Relaxed point defects in Ag2SnTe2S (Cmc21)

Each is one defect in a periodic cell, named by the atoms that it adds and removes. Nearby atoms may have rearranged, and its site needn't be the most stable one. Unless it was free, the lattice is the bulk crystal's, which may come from another functional.

One interstitial Cd atom (Ag16CdS8Sn8Te16, charge +2), loosely relaxed in r2SCAN+rVV10:
49
Lattice="0 -7.5021 7.0838 0 -7.5021 -7.0838 13.3506 0 0" pbc="T T T"
S 6.582 -8.677 -5.968
Ag 1.977 -8.742 -3.684
Sn 0.006 -4.835 -3.571
Ag 11.479 -8.742 -3.519
Ag 4.946 -4.951 -3.544
Ag 8.741 -4.965 -3.498
Sn 6.893 -8.577 -3.437
Te 2.326 -6.086 -2.859
Te 9.069 -9.981 -2.684
Te 11.16 -6.141 -2.674
S 0.086 -10.04 -2.591
Te 4.509 -9.676 -2.577
S 6.804 -6.275 -2.492
Ag 3.866 -4.089 -1.038
Ag 1.749 -6.108 -0.204
Sn 6.738 -13.85 0.005
Ag 11.484 -13.672 0.035
Ag 2.03 -13.5 -0.034
Sn 13.338 -10.054 -0.042
Ag 8.678 -10.042 0.016
Sn 13.284 -2.588 -0.002
Sn 6.909 -6.376 0.053
Ag 11.434 -6.254 0.052
Ag 8.565 -2.347 0.073
Ag 4.713 -9.895 0.298
Te 2.246 -1.233 0.646
Te 2.205 -8.702 0.714
Te 4.493 -12.585 0.843
Te 8.996 -12.638 0.874
Te 11.089 -8.86 0.87
Te 9.051 -4.963 0.872
Te 11.097 -1.269 0.857
S 0.052 -12.337 0.971
S 6.819 -8.675 1.021
S 13.329 -4.845 1.015
Te 4.452 -5.649 1.106
Cd 4.481 -2.787 1.518
Ag 1.699 -8.607 3.407
Sn 6.735 -8.675 3.598
Ag 11.427 -8.714 3.578
Ag 8.616 -5.095 3.568
Sn 0.009 -4.842 3.567
Ag 4.774 -4.786 3.773
Te 4.307 -9.747 4.139
Te 2.3 -6.085 4.338
Te 11.122 -6.103 4.416
S 13.349 -10.068 4.537
Te 8.99 -9.872 4.46
S 6.673 -6.35 4.546

One interstitial Cd atom (Ag16CdS8Sn8Te16), loosely relaxed in r2SCAN+rVV10:
49
Lattice="0 -7.5021 7.0838 0 -7.5021 -7.0838 13.3506 0 0" pbc="T T T"
S 6.688 -8.806 -5.769
Ag 1.996 -8.769 -3.574
Sn 0.003 -4.868 -3.596
Ag 11.423 -8.774 -3.528
Ag 8.736 -4.973 -3.518
Ag 4.617 -4.917 -3.442
Sn 6.704 -8.775 -3.35
Te 2.22 -6.15 -2.726
Te 11.136 -6.151 -2.728
S 0.035 -10.084 -2.588
Te 4.36 -9.906 -2.577
Te 9.038 -9.933 -2.599
S 6.686 -6.384 -2.559
Sn 6.599 -14.404 -0.495
Ag 1.785 -13.723 -0.108
Ag 11.548 -13.754 -0.032
Sn -0.001 -10.033 -0.035
Ag 1.825 -6.287 -0.02
Sn 6.7 -6.27 -0.042
Ag 11.488 -6.322 -0.001
Sn 0.008 -2.591 -0.012
Ag 8.563 -2.32 -0.007
Ag 4.686 -10.233 0.131
Ag 8.58 -10.233 0.085
Ag 4.792 -2.4 0.091
Te 9.031 -5.009 0.516
Te 4.34 -5.091 0.553
Te 4.434 -12.884 0.848
Te 8.849 -12.901 0.753
Te 2.273 -8.851 0.847
Te 11.052 -8.898 0.83
Te 2.267 -1.304 0.78
Te 11.099 -1.341 0.831
S 0.001 -12.323 0.95
S 6.667 -8.664 0.852
S 13.339 -4.875 0.997
Cd 6.668 -11.508 1.957
Ag 8.87 -4.852 3.237
Ag 4.554 -4.826 3.28
Sn 6.676 -8.337 3.366
Ag 11.414 -8.779 3.536
Sn 0.012 -4.899 3.547
Ag 1.947 -8.809 3.565
S 6.716 -5.989 3.768
Te 8.845 -9.785 4.318
Te 2.29 -6.157 4.305
Te 4.522 -9.754 4.395
Te 11.098 -6.151 4.36
S 13.345 -10.097 4.521

One interstitial Cd atom (Ag16CdS8Sn8Te16, charge +1, atomic moments summing to 0.7 μB), loosely relaxed in r2SCAN+rVV10:
49
Lattice="0 -7.5021 7.0838 0 -7.5021 -7.0838 13.3506 0 0" pbc="T T T"
S 6.517 -8.849 -5.76
Ag 1.898 -8.719 -3.594
Sn 13.341 -4.839 -3.58
Ag 5.136 -4.546 -3.608
Ag 11.431 -8.695 -3.546
Ag 8.582 -4.976 -3.4
Sn 6.783 -8.678 -3.317
Te 2.368 -6.009 -2.948
Te 11.124 -6.094 -2.669
S 0.012 -10.048 -2.573
Te 9.066 -9.919 -2.602
Te 4.373 -9.724 -2.506
S 6.641 -6.323 -2.444
Ag 3.74 -4.152 -1.119
Sn 6.802 -14.16 -0.31
Ag 1.665 -6.263 -0.32
Sn 0 -10.044 -0.016
Sn 6.944 -6.363 0.049
Ag 11.548 -6.272 0.049
Sn 13.29 -2.594 0.02
Ag 11.374 -13.562 0.086
Ag 2.201 -13.403 0.106
Ag 8.724 -10.205 0.107
Ag 8.503 -2.234 0.079
Ag 4.725 -9.993 0.293
Te 9.133 -4.911 0.687
Te 2.225 -1.237 0.719
Te 2.254 -8.748 0.775
Te 11.08 -1.252 0.827
Te 4.704 -12.66 0.863
Te 11.093 -8.853 0.899
S 6.849 -8.692 0.936
Te 8.879 -12.786 0.967
S 0.057 -12.346 0.951
Te 4.419 -5.716 1.036
S 0.091 -4.864 1.025
Cd 4.47 -2.865 1.47
Ag 8.801 -4.94 3.398
Ag 1.814 -8.705 3.452
Sn 6.811 -8.497 3.472
Ag 11.434 -8.748 3.622
Sn 13.348 -4.872 3.589
Ag 4.572 -4.802 3.736
S 6.729 -6.122 4.122
Te 4.424 -9.472 4.45
Te 2.239 -6.147 4.436
Te 11.106 -6.126 4.435
Te 8.961 -9.84 4.453
S 0.043 -10.084 4.553
